Relaxed structures: Fm-3m BaTe(100) on R-3m RbTmO2(0001)

5 cells of BaTe(100) on 12 of RbTmO2(0001), with [001] along [1-210]; the film is strained by +0.8% and −3.0% in the plane and +0.5% along its normal. The learned potential PET-MAD placed the film on the substrate, for up to three pairs of terminations. DFT then relaxed up to 6 Å on each side of the interface, with the rest of the substrate held and the rest of the film rigid, and the same atoms of each slab alone.

The interface (30 Ba, 72 O, 36 Rb, 30 Te and 36 Tm atoms), relaxed in r2SCAN+rVV10:
204
Lattice="-6.8065 0 0 3.4033 -17.6839 0 0 0 53.76" pbc="T T F"
Rb -1.828 -14.812 6.634
Rb -3.53 -11.864 6.634
Rb 1.575 -8.917 6.634
Rb -0.126 -5.97 6.634
Rb -1.828 -3.022 6.634
Rb -3.53 -0.075 6.634
O -0.064 -15.753 8.482
O -1.765 -12.806 8.482
O -3.467 -9.858 8.482
O -5.169 -6.911 8.482
O -0.064 -3.964 8.482
O -1.765 -1.016 8.482
O -3.363 -15.692 8.587
O 1.742 -12.745 8.587
O 0.04 -9.797 8.587
O -1.662 -6.85 8.587
O -3.363 -3.903 8.587
O -5.065 -0.956 8.587
Tm 1.707 -16.696 9.594
Tm 0.005 -13.749 9.594
Tm -1.697 -10.801 9.594
Tm -3.398 -7.854 9.594
Tm -5.1 -4.907 9.594
Tm 0.005 -1.96 9.594
Tm -1.715 -16.707 9.742
Tm -3.417 -13.759 9.742
Tm 1.688 -10.812 9.742
Tm -0.013 -7.865 9.742
Tm -1.715 -4.917 9.742
Tm -3.417 -1.97 9.742
O 1.664 -14.756 10.833
O -0.038 -11.808 10.833
O -1.74 -8.861 10.833
O -3.441 -5.914 10.833
O -5.143 -2.966 10.833
O -0.038 -0.019 10.833
O 0.022 -17.667 10.885
O -1.68 -14.72 10.885
O -3.381 -11.773 10.885
O -5.083 -8.825 10.885
O 0.022 -5.878 10.885
O -1.68 -2.93 10.885
Rb -3.403 -15.719 12.937
Rb 0 -15.719 12.937
Rb -1.702 -12.772 12.937
Rb 1.702 -12.772 12.937
Rb -3.403 -9.824 12.937
Rb 0 -9.824 12.937
Rb -5.105 -6.877 12.937
Rb -1.702 -6.877 12.937
Rb -3.403 -3.93 12.937
Rb 0 -3.93 12.937
Rb -5.105 -0.982 12.937
Rb -1.702 -0.982 12.937
O -1.702 -16.701 15.044
O 1.702 -16.701 15.044
O -3.403 -13.754 15.044
O 0 -13.754 15.044
O -1.702 -10.807 15.044
O 1.702 -10.807 15.044
O -3.403 -7.859 15.044
O 0 -7.859 15.044
O -5.105 -4.912 15.044
O -1.702 -4.912 15.044
O -3.403 -1.965 15.044
O 0 -1.965 15.044
Tm -1.702 -14.737 16.168
Tm 1.702 -14.737 16.168
Tm -3.403 -11.789 16.168
Tm 0 -11.789 16.168
Tm -1.702 -8.842 16.168
Tm 1.702 -8.842 16.168
Tm -3.403 -5.895 16.168
Tm 0 -5.895 16.168
Tm -5.105 -2.947 16.168
Tm -1.702 -2.947 16.168
Tm -3.403 0 16.168
Tm 0 0 16.168
O -3.403 -15.719 17.291
O 0 -15.719 17.291
O -1.702 -12.772 17.291
O 1.702 -12.772 17.291
O -3.403 -9.824 17.291
O 0 -9.824 17.291
O -5.105 -6.877 17.291
O -1.702 -6.877 17.291
O -3.403 -3.93 17.291
O 0 -3.93 17.291
O -5.105 -0.982 17.291
O -1.702 -0.982 17.291
Rb -1.702 -16.701 19.398
Rb 1.702 -16.701 19.398
Rb -3.403 -13.754 19.398
Rb 0 -13.754 19.398
Rb -1.702 -10.807 19.398
Rb 1.702 -10.807 19.398
Rb -3.403 -7.859 19.398
Rb 0 -7.859 19.398
Rb -5.105 -4.912 19.398
Rb -1.702 -4.912 19.398
Rb -3.403 -1.965 19.398
Rb 0 -1.965 19.398
O -3.379 -17.665 21.528
O -1.732 -14.754 21.479
O 1.733 -14.72 21.532
O -3.428 -11.805 21.474
O 0.035 -11.771 21.53
O 1.679 -8.858 21.472
O -1.665 -8.825 21.523
O -3.37 -5.879 21.515
O -0.024 -5.908 21.471
O -1.726 -2.96 21.473
O -5.08 -2.929 21.517
O -3.43 -0.016 21.474
Tm 0.008 -15.715 22.571
Tm -1.691 -12.768 22.567
Tm -3.389 -9.82 22.556
Tm -5.094 -6.871 22.556
Tm 0.008 -3.923 22.565
Tm -1.694 -0.975 22.57
Tm -3.423 -15.728 22.71
Tm 1.688 -12.781 22.704
Tm -0.009 -9.832 22.705
Tm -1.711 -6.886 22.691
Tm -3.419 -3.941 22.685
Tm -5.127 -0.992 22.686
O 1.644 -16.734 23.689
O -0.046 -13.781 23.674
O -1.747 -10.831 23.675
O -3.443 -7.882 23.669
O -5.145 -4.939 23.668
O -0.047 -1.994 23.681
O -1.647 -16.672 23.777
O -3.341 -13.718 23.785
O 1.771 -10.765 23.783
O 0.066 -7.826 23.772
O -1.65 -4.88 23.768
O -3.354 -1.935 23.771
Rb 0.037 -17.68 25.591
Rb -1.58 -14.673 25.61
Rb -3.287 -11.698 25.594
Rb -4.929 -8.74 25.591
Rb 0.113 -5.832 25.585
Rb -1.637 -2.906 25.59
Te -2.829 -16.483 29.407
Te 0.467 -12.966 29.423
Te -2.991 -9.44 29.376
Te 0.479 -5.891 29.417
Te -2.843 -2.331 29.383
Ba -2.927 -5.895 29.514
Ba -6.243 -2.324 29.526
Ba 0.572 -16.472 29.595
Ba -2.935 -12.969 29.616
Ba 0.413 -9.452 29.555
Ba -2.877 -16.502 32.986
Te 0.526 -16.499 32.992
Te -2.918 -12.959 33.002
Ba 0.486 -12.959 32.992
Ba -2.939 -9.418 32.974
Te 0.465 -9.424 32.974
Te -2.914 -5.887 32.953
Ba 0.489 -5.885 32.978
Ba -2.881 -2.355 32.971
Te -6.284 -2.35 32.959
Te -2.906 -16.498 36.494
Ba 0.497 -16.498 36.494
Ba -2.906 -12.961 36.494
Te 0.497 -12.961 36.494
Te -2.906 -9.424 36.494
Ba 0.497 -9.424 36.494
Ba -2.906 -5.888 36.494
Te 0.497 -5.888 36.494
Ba -6.309 -2.351 36.494
Te -2.906 -2.351 36.494
Ba -2.906 -16.498 40.023
Te 0.497 -16.498 40.023
Te -2.906 -12.961 40.023
Ba 0.497 -12.961 40.023
Ba -2.906 -9.424 40.023
Te 0.497 -9.424 40.023
Te -2.906 -5.888 40.023
Ba 0.497 -5.888 40.023
Te -6.309 -2.351 40.023
Ba -2.906 -2.351 40.023
Te -2.902 -16.494 43.53
Te 0.501 -12.957 43.53
Te -2.902 -9.42 43.53
Te 0.501 -5.883 43.53
Te -2.902 -2.347 43.53
Ba 0.499 -16.494 43.553
Ba -2.904 -12.957 43.553
Ba 0.499 -9.42 43.553
Ba -2.904 -5.883 43.553
Ba -6.307 -2.347 43.553
Ba -2.904 -16.495 46.962
Te 0.502 -16.493 47.046
Te -2.902 -12.956 47.046
Ba 0.5 -12.958 46.962
Ba -2.904 -9.421 46.962
Te 0.502 -9.419 47.046
Te -2.902 -5.882 47.046
Ba 0.5 -5.884 46.962
Te -6.305 -2.345 47.046
Ba -2.904 -2.348 46.962

The strained slab of Fm-3m BaTe(100) alone (30 Ba and 30 Te atoms), relaxed in r2SCAN+rVV10:
60
Lattice="-6.8065 0 0 3.4033 -17.6839 0 0 0 30.72" pbc="T T F"
Te -2.906 -16.498 6.572
Te 0.499 -12.961 6.572
Te -2.903 -9.424 6.572
Te 0.499 -5.889 6.57
Te -2.905 -2.351 6.571
Ba 0.496 -16.5 6.654
Ba -2.906 -12.963 6.656
Ba 0.498 -9.43 6.654
Ba -2.906 -5.89 6.653
Ba -6.31 -2.354 6.653
Ba -2.909 -16.503 10.065
Te 0.496 -16.5 10.088
Te -2.907 -12.963 10.089
Ba 0.495 -12.966 10.067
Ba -2.908 -9.426 10.063
Te 0.497 -9.426 10.088
Te -2.906 -5.889 10.088
Ba 0.495 -5.892 10.064
Te -6.31 -2.353 10.088
Ba -2.908 -2.355 10.064
Te -2.908 -16.504 13.597
Ba 0.495 -16.504 13.597
Ba -2.908 -12.967 13.597
Te 0.495 -12.967 13.597
Te -2.908 -9.43 13.597
Ba 0.495 -9.43 13.597
Ba -2.908 -5.893 13.597
Te 0.495 -5.893 13.597
Ba -6.311 -2.357 13.597
Te -2.908 -2.357 13.597
Ba -2.908 -16.504 17.126
Te 0.495 -16.504 17.126
Te -2.908 -12.967 17.126
Ba 0.495 -12.967 17.126
Ba -2.908 -9.43 17.126
Te 0.495 -9.43 17.126
Te -2.908 -5.893 17.126
Ba 0.495 -5.893 17.126
Te -6.311 -2.357 17.126
Ba -2.908 -2.357 17.126
Te -2.904 -16.5 20.634
Te 0.499 -12.963 20.634
Te -2.904 -9.426 20.634
Te 0.499 -5.889 20.634
Te -2.904 -2.352 20.634
Ba 0.497 -16.5 20.657
Ba -2.906 -12.963 20.657
Ba 0.497 -9.426 20.657
Ba -2.906 -5.889 20.657
Ba -6.31 -2.352 20.657
Ba -2.906 -16.5 24.066
Te 0.5 -16.498 24.15
Te -2.904 -12.962 24.15
Ba 0.497 -12.964 24.066
Ba -2.906 -9.427 24.066
Te 0.5 -9.425 24.15
Te -2.904 -5.888 24.15
Ba 0.497 -5.89 24.066
Te -6.307 -2.351 24.15
Ba -2.906 -2.353 24.066
